Relaxed structures from a DFT study of Al(iPr)3 adsorbed on α-cristobalite SiO2(101) with 4.9 single silanols per nm²

They can include metastable forms and reference structures, such as a clean host or a free molecule. Learned potentials proposed many of the starting structures, and made any amorphous part.

A slab (AlC9H37O64Si32), relaxed in r2SCAN+rVV10 with the first 40 atoms held:
143
Lattice="12.8567 0 0 -2.0524 12.6918 0 0 0 32" pbc="T T F"
H 7.08 2.814 5
H 3.353 5.987 5
H -0.375 9.16 5
H 8.755 12.333 5
H 1.73 0.184 5.474
H 10.859 3.357 5.474
H 7.132 6.53 5.474
H 3.405 9.703 5.474
O 5.86 1.102 6.332
O 2.133 4.275 6.332
O 11.262 7.448 6.332
O 7.535 10.621 6.332
Si 6.589 2.542 6.355
Si 2.862 5.715 6.355
Si -0.866 8.888 6.355
Si 8.264 12.061 6.355
Si 2.254 0.294 6.843
O 9.267 0.518 6.773
Si 11.383 3.467 6.843
O 5.539 3.691 6.773
Si 7.656 6.64 6.843
O 1.812 6.864 6.773
Si 3.929 9.813 6.843
O 10.941 10.037 6.773
O 0 2.816 6.898
O 9.129 5.989 6.898
O 5.402 9.162 6.898
O 1.675 12.335 6.898
Si 5.232 0.017 7.345
O 2.383 1.84 7.29
Si 1.505 3.19 7.345
O 11.512 5.013 7.29
Si 10.634 6.363 7.345
O 7.785 8.186 7.29
Si 6.907 9.536 7.345
O 4.058 11.358 7.29
O 7.806 2.577 7.414
O 4.078 5.75 7.414
O 0.351 8.923 7.414
O 9.48 12.096 7.414
Si 5.381 4.894 7.849
Si 9.101 1.717 7.852
O 10.408 2.669 7.865
O 6.681 5.85 7.864
Si 1.652 8.068 7.853
O 2.954 9.021 7.863
Si 10.778 11.238 7.851
O -0.774 12.192 7.865
O 5.283 0.669 8.815
O 1.501 3.791 8.85
O 10.659 6.992 8.829
O 6.935 10.175 8.824
O 8.867 1.136 9.339
O 5.201 4.32 9.348
O 10.572 10.665 9.347
O 1.47 7.516 9.359
Si 4.608 0.363 10.237
O 9.249 5.282 10.242
O 5.513 8.475 10.23
O 1.768 11.643 10.153
O 0.03 2.159 10.304
Si 0.854 3.553 10.312
Si 10.003 6.716 10.274
Si 6.279 9.902 10.267
O 3.559 1.547 10.58
O 8.963 7.907 10.613
O 5.242 11.088 10.616
O -0.107 4.787 10.693
Si 9.374 1.296 10.868
Si 5.701 4.516 10.877
Si 1.957 7.721 10.892
Si 11.06 10.842 10.88
O 10.837 0.638 11.025
O 7.167 3.899 11.112
O 3.426 7.098 11.117
O -0.309 10.246 11.07
O 9.526 2.852 11.273
O 5.792 6.07 11.291
O 2.081 9.284 11.296
Si 1.226 10.649 11.321
O -1.688 12.399 11.304
O 5.743 0.379 11.382
Si 12.352 1.07 11.382
O 2.047 3.512 11.414
Si 8.719 4.246 11.381
O 11.159 6.753 11.4
Si 4.973 7.458 11.379
O 7.445 9.924 11.388
Si 3.4 2.696 11.693
O 8.333 0.518 11.832
O 4.643 3.704 11.797
Si -0.358 5.944 11.807
O 0.901 6.958 11.838
Si 8.752 9.043 11.751
O 10.038 10.023 11.827
Si 5.011 12.212 11.763
O 1.402 11.445 12.742
O 12.51 1.765 12.836
O 8.933 4.931 12.841
O 5.186 8.161 12.834
H 3.247 0.931 13.105
O 3.29 1.903 13.153
H 9.812 4.841 13.233
H 6.074 8.083 13.21
O 8.395 8.348 13.178
H 2.254 11.332 13.187
O 4.653 11.499 13.178
O -0.693 5.332 13.266
H 5.003 10.616 13.34
H 3.02 5.375 13.362
H 8.814 7.507 13.388
H 6.142 2.119 13.489
H -0.103 1.232 13.599
H -0.003 4.84 13.737
H 1.277 3.727 14.097
H 1.831 6.252 14.323
H 1.567 0.08 14.449
C 2.577 5.447 14.359
C 6.304 2.308 14.554
H 5.326 4.204 14.561
H 7.322 2.709 14.655
C 1.993 4.115 14.846
Al 3.369 2.663 14.997
H 3.369 5.786 15.033
H 6.294 1.338 15.06
C 5.259 3.267 15.134
H 2.126 12.307 15.155
C 1.449 0.475 15.468
H 0.653 1.23 15.462
C 2.763 1.057 16.01
H 0.482 5.107 16.107
H -0.966 12.327 16.073
C 1.77 12.65 16.134
C 1.248 4.322 16.172
H 0.755 3.412 16.521
C 5.6 3.604 16.592
H 4.704 0.306 16.676
H 6.618 4.003 16.693
H 1.389 11.762 16.655
H 2.548 1.413 17.029
H 4.92 4.349 17.017
H 1.939 4.634 16.962
H 5.545 2.717 17.232

A slab (AlC9H37O64Si32), relaxed in r2SCAN+rVV10 with the first 40 atoms held:
143
Lattice="12.8567 0 0 -2.0524 12.6918 0 0 0 32" pbc="T T F"
H 7.08 2.814 5
H 3.353 5.987 5
H -0.375 9.16 5
H 8.755 12.333 5
H 1.73 0.184 5.474
H 10.859 3.357 5.474
H 7.132 6.53 5.474
H 3.405 9.703 5.474
O 5.86 1.102 6.332
O 2.133 4.275 6.332
O 11.262 7.448 6.332
O 7.535 10.621 6.332
Si 6.589 2.542 6.355
Si 2.862 5.715 6.355
Si -0.866 8.888 6.355
Si 8.264 12.061 6.355
Si 2.254 0.294 6.843
O 9.267 0.518 6.773
Si 11.383 3.467 6.843
O 5.539 3.691 6.773
Si 7.656 6.64 6.843
O 1.812 6.864 6.773
Si 3.929 9.813 6.843
O 10.941 10.037 6.773
O 0 2.816 6.898
O 9.129 5.989 6.898
O 5.402 9.162 6.898
O 1.675 12.335 6.898
Si 5.232 0.017 7.345
O 2.383 1.84 7.29
Si 1.505 3.19 7.345
O 11.512 5.013 7.29
Si 10.634 6.363 7.345
O 7.785 8.186 7.29
Si 6.907 9.536 7.345
O 4.058 11.358 7.29
O 7.806 2.577 7.414
O 4.078 5.75 7.414
O 0.351 8.923 7.414
O 9.48 12.096 7.414
Si 9.109 1.721 7.849
O 10.408 2.677 7.864
Si 5.379 4.895 7.854
O 6.682 5.848 7.862
Si 1.649 8.066 7.853
O 2.953 9.02 7.864
Si 10.774 11.236 7.851
O -0.775 12.187 7.865
O 5.23 0.62 8.848
O 1.526 3.819 8.829
O 10.664 7.001 8.823
O 6.955 10.184 8.817
O 10.529 10.654 9.336
O 8.933 1.149 9.35
O 5.196 4.35 9.363
O 1.453 7.5 9.354
O 0.104 2.122 10.247
O 9.221 5.316 10.231
O 5.482 8.482 10.172
Si 6.277 9.891 10.24
Si 4.573 0.386 10.306
Si 0.864 3.553 10.273
Si 9.998 6.738 10.264
O 1.691 11.688 10.294
O -0.169 4.75 10.608
O 8.966 7.933 10.597
O 5.237 11.085 10.57
O 3.614 1.626 10.676
Si 9.423 1.356 10.881
Si 5.673 4.556 10.899
Si 1.924 7.688 10.893
Si 11.036 10.819 10.864
O -0.358 10.158 11.013
O 10.885 0.738 11.135
O 7.142 3.935 11.132
O 3.41 7.097 11.11
O 9.513 2.912 11.287
O 5.794 6.119 11.307
Si 4.95 7.491 11.347
O 2.026 9.246 11.315
O -1.666 12.377 11.262
O 5.76 0.343 11.414
Si 12.442 1.08 11.388
O 2.02 3.587 11.4
Si 8.69 4.298 11.383
O 11.158 6.757 11.389
O 7.411 9.906 11.385
Si 1.15 10.606 11.378
Si 5.067 12.228 11.689
O 8.354 0.554 11.8
Si 3.359 2.772 11.799
O 4.614 3.788 11.841
Si -0.387 5.881 11.751
O 0.894 6.867 11.831
Si 8.732 9.043 11.757
O 9.998 10.045 11.835
O -0.183 1.753 12.849
O 8.909 5.001 12.836
O 5.146 8.284 12.768
O 1.283 11.322 12.823
H 4.943 10.455 13.089
O 4.959 11.428 13.142
H 0.702 1.665 13.227
O 3.011 2.138 13.247
H 9.791 4.907 13.22
O -0.744 5.179 13.174
H 6.014 8.193 13.186
O 8.379 8.302 13.16
H 8.714 7.407 13.288
H 6.69 2.118 13.396
H -0.322 4.339 13.386
H 7.773 11.694 13.533
H 1.524 10.806 13.599
H 3.68 1.607 13.705
H 4.948 0.444 14.128
H 9.326 1.544 14.161
H 3.017 9.641 14.242
H 5.436 2.965 14.3
C 6.21 2.19 14.376
C 7.786 11.473 14.606
H 7.473 10.431 14.729
C 5.658 0.849 14.875
H 8.835 11.531 14.924
Al 4.971 12.078 15.029
H 6.963 2.576 15.067
C 9.477 1.192 15.187
C 2.99 9.859 15.317
H 10.556 1.252 15.384
C 6.899 12.458 15.383
H 2.198 10.596 15.51
H 5.091 9.598 15.563
H 8.984 1.908 15.849
H 2.673 8.931 15.809
C 4.343 10.362 15.835
H 4.138 1.848 16.116
C 4.898 1.058 16.192
H 4.392 0.15 16.53
H 7.025 12.216 16.45
H 5.578 1.364 16.994
C 4.319 10.432 17.367
H 3.588 11.164 17.723
H 4.048 9.469 17.819
H 5.29 10.721 17.778

A slab (AlC9H37O64Si32), relaxed in r2SCAN+rVV10 with the first 40 atoms held:
143
Lattice="12.8567 0 0 -2.0524 12.6918 0 0 0 32" pbc="T T F"
H 7.08 2.814 5
H 3.353 5.987 5
H -0.375 9.16 5
H 8.755 12.333 5
H 1.73 0.184 5.474
H 10.859 3.357 5.474
H 7.132 6.53 5.474
H 3.405 9.703 5.474
O 5.86 1.102 6.332
O 2.133 4.275 6.332
O 11.262 7.448 6.332
O 7.535 10.621 6.332
Si 6.589 2.542 6.355
Si 2.862 5.715 6.355
Si -0.866 8.888 6.355
Si 8.264 12.061 6.355
Si 2.254 0.294 6.843
O 9.267 0.518 6.773
Si 11.383 3.467 6.843
O 5.539 3.691 6.773
Si 7.656 6.64 6.843
O 1.812 6.864 6.773
Si 3.929 9.813 6.843
O 10.941 10.037 6.773
O 0 2.816 6.898
O 9.129 5.989 6.898
O 5.402 9.162 6.898
O 1.675 12.335 6.898
Si 5.232 0.017 7.345
O 2.383 1.84 7.29
Si 1.505 3.19 7.345
O 11.512 5.013 7.29
Si 10.634 6.363 7.345
O 7.785 8.186 7.29
Si 6.907 9.536 7.345
O 4.058 11.358 7.29
O 7.806 2.577 7.414
O 4.078 5.75 7.414
O 0.351 8.923 7.414
O 9.48 12.096 7.414
Si 9.11 1.723 7.847
O 10.409 2.678 7.864
Si 5.378 4.894 7.856
O 6.681 5.848 7.862
Si 1.648 8.064 7.852
O 2.952 9.02 7.865
Si 10.775 11.236 7.851
O -0.773 12.187 7.865
O 1.53 3.829 8.822
O 10.67 7.008 8.82
O 6.929 10.18 8.823
O 5.232 0.614 8.851
O 8.942 1.155 9.348
O 1.444 7.483 9.345
O 10.536 10.659 9.339
O 5.199 4.337 9.363
O 0.163 2.092 10.238
O 9.236 5.306 10.206
O 5.489 8.473 10.201
Si 4.594 0.377 10.317
Si 0.885 3.542 10.268
Si 10.007 6.729 10.257
Si 6.28 9.883 10.263
O 1.738 11.665 10.324
O -0.173 4.711 10.617
O 8.968 7.91 10.604
O 5.247 11.074 10.64
O 3.617 1.601 10.692
Si 9.454 1.368 10.87
Si 5.693 4.534 10.896
Si 1.931 7.649 10.88
Si 11.05 10.805 10.866
O -0.342 10.142 11.004
O 10.916 0.743 11.108
O 7.166 3.917 11.114
O 3.415 7.051 11.075
O 9.553 2.922 11.279
O 5.806 6.095 11.303
O 2.033 9.206 11.306
O -1.651 12.356 11.289
O 5.783 0.355 11.423
Si 12.471 1.071 11.383
O 2.055 3.603 11.378
Si 8.71 4.295 11.366
O 11.17 6.739 11.381
Si 4.947 7.46 11.354
O 7.436 9.893 11.386
Si 1.17 10.57 11.374
Si -0.385 5.853 11.749
Si 5.099 12.258 11.721
O 8.387 0.579 11.793
Si 3.373 2.766 11.799
O 0.903 6.831 11.824
Si 8.748 9.022 11.764
O 10.026 10.01 11.831
O 4.655 3.748 11.851
O -0.165 1.772 12.835
O 8.922 5.014 12.814
O 5.09 8.217 12.792
O 1.319 11.268 12.832
H 0.726 1.71 13.208
O 2.98 2.157 13.246
H 9.811 4.943 13.189
O -0.748 5.159 13.175
H 5.948 8.172 13.232
O 8.409 8.292 13.174
H 4.799 10.616 13.25
O 5.035 11.558 13.225
H 8.694 7.377 13.28
H 8.135 11.472 13.292
H -0.361 4.299 13.368
H 6.388 1.925 13.505
H 1.167 10.75 13.625
H 3.62 1.657 13.767
H 9.49 0.972 14.175
H 9.458 12.169 14.225
C 8.432 11.78 14.297
H 4.614 0.131 14.404
C 6.584 2.149 14.562
H 7.611 2.519 14.619
H 3.535 9.77 14.687
H 5.922 2.986 14.825
C 9.516 0.121 14.873
H 8.478 10.875 14.915
Al 5.597 12.152 15.07
H 6.035 9.685 15.231
C 4.876 0.52 15.397
C 6.349 0.925 15.457
H 4.209 1.366 15.631
C 3.946 9.726 15.703
C 5.355 10.32 15.828
H 3.918 8.67 16
H 11.05 1.085 16.106
H 2.573 12.421 16.107
C 10.042 0.662 16.209
H 3.243 10.256 16.352
H 6.559 1.239 16.491
H 9.401 1.447 16.621
H 8.058 12.565 16.966
C 5.825 10.214 17.283
H 6.869 10.514 17.401
H 5.734 9.192 17.673
H 5.228 10.856 17.94

A slab (H16O64Si32), relaxed in r2SCAN+rVV10 with the first 40 atoms held:
112
Lattice="12.8567 0 0 -2.0524 12.6918 0 0 0 25" pbc="T T F"
H 7.08 2.814 5
H 3.353 5.987 5
H -0.375 9.16 5
H 8.755 12.333 5
H 1.73 0.184 5.474
H 10.859 3.357 5.474
H 7.132 6.53 5.474
H 3.405 9.703 5.474
O 5.86 1.102 6.332
O 2.133 4.275 6.332
O 11.262 7.448 6.332
O 7.535 10.621 6.332
Si 6.589 2.542 6.355
Si 2.862 5.715 6.355
Si -0.866 8.888 6.355
Si 8.264 12.061 6.355
Si 2.254 0.294 6.843
O 9.267 0.518 6.773
Si 11.383 3.467 6.843
O 5.539 3.691 6.773
Si 7.656 6.64 6.843
O 1.812 6.864 6.773
Si 3.929 9.813 6.843
O 10.941 10.037 6.773
O 0 2.816 6.898
O 9.129 5.989 6.898
O 5.402 9.162 6.898
O 1.675 12.335 6.898
Si 5.232 0.017 7.345
O 2.383 1.84 7.29
Si 1.505 3.19 7.345
O 11.512 5.013 7.29
Si 10.634 6.363 7.345
O 7.785 8.186 7.29
Si 6.907 9.536 7.345
O 4.058 11.358 7.29
O 7.806 2.577 7.414
O 4.078 5.75 7.414
O 0.351 8.923 7.414
O 9.48 12.096 7.414
Si 9.1 1.718 7.849
O 10.408 2.667 7.866
Si 5.38 4.893 7.852
O 6.681 5.85 7.862
Si 1.651 8.066 7.854
O 2.953 9.02 7.863
Si 10.779 11.239 7.854
O -0.775 12.193 7.865
O 5.253 0.66 8.822
O 1.528 3.794 8.843
O 10.661 7.002 8.825
O 6.942 10.182 8.82
O 8.856 1.141 9.337
O 5.205 4.327 9.354
O 1.462 7.502 9.358
O 10.581 10.682 9.36
O 9.253 5.296 10.237
O 5.483 8.502 10.208
O 1.741 11.689 10.23
Si 4.585 0.413 10.265
O 0.062 2.17 10.312
Si 0.888 3.567 10.304
Si 10.004 6.731 10.268
Si 6.265 9.919 10.254
O 3.575 1.62 10.612
O -0.113 4.795 10.625
O 8.963 7.919 10.61
O 5.239 11.117 10.589
Si 9.361 1.312 10.863
Si 5.684 4.54 10.888
Si 1.942 7.715 10.892
Si 11.049 10.862 10.901
O 10.83 0.661 11.012
O 7.156 3.93 11.133
O 3.416 7.106 11.129
O -0.327 10.268 11.125
O 9.51 2.868 11.271
O 5.8 6.107 11.268
O 2.054 9.281 11.273
O -1.717 12.417 11.341
O 5.75 0.413 11.386
Si 12.341 1.098 11.373
O 2.045 3.57 11.431
Si 8.71 4.268 11.377
O 11.165 6.77 11.393
Si 4.963 7.481 11.363
O 7.422 9.926 11.384
Si 1.216 10.657 11.371
Si 8.734 9.052 11.746
Si 5.005 12.228 11.746
O 8.336 0.526 11.838
Si 3.391 2.731 11.786
O 4.628 3.77 11.83
Si -0.363 5.922 11.76
O 0.897 6.932 11.846
O 10.01 10.043 11.835
O 12.464 1.829 12.826
O 8.95 4.954 12.837
O 5.185 8.198 12.813
O 1.407 11.361 12.829
H 3.157 1.063 13.246
O 3.256 2.021 13.23
H 9.86 4.922 13.165
O -0.716 5.212 13.183
H 6.083 8.141 13.169
O 8.378 8.343 13.169
H 2.309 11.366 13.179
O 4.659 11.487 13.154
H 8.747 7.469 13.335
H 4.957 10.576 13.258
H -0.261 4.388 13.388
H 12.4 1.283 13.612

The free adsorbate (AlC9H21), relaxed in r2SCAN+rVV10:
31
AlC9H21
Al -0.086 0.034 -0.224
C -0.919 2.732 -1.086
C -1.47 1.406 -0.555
C -2.301 1.639 0.718
H -1.718 3.465 -1.251
H -0.215 3.184 -0.38
H -0.386 2.61 -2.032
H -2.154 0.997 -1.314
H -1.688 2.055 1.526
H -3.112 2.356 0.542
H -2.754 0.719 1.096
C -1.937 -2.212 -0.195
C -0.696 -1.684 0.541
C 0.363 -2.782 0.666
H -2.736 -1.469 -0.252
H -2.349 -3.099 0.3
H -1.696 -2.508 -1.221
H -1.021 -1.42 1.561
H -0.046 -3.681 1.144
H 1.224 -2.462 1.257
H 0.741 -3.087 -0.314
C 2.239 0.973 1.001
C 1.817 0.521 -0.411
C 2.79 -0.531 -0.943
H 3.271 1.347 1.011
H 2.201 0.144 1.716
H 1.608 1.776 1.396
H 1.871 1.402 -1.064
H 2.789 -1.429 -0.32
H 3.82 -0.153 -0.955
H 2.548 -0.844 -1.961
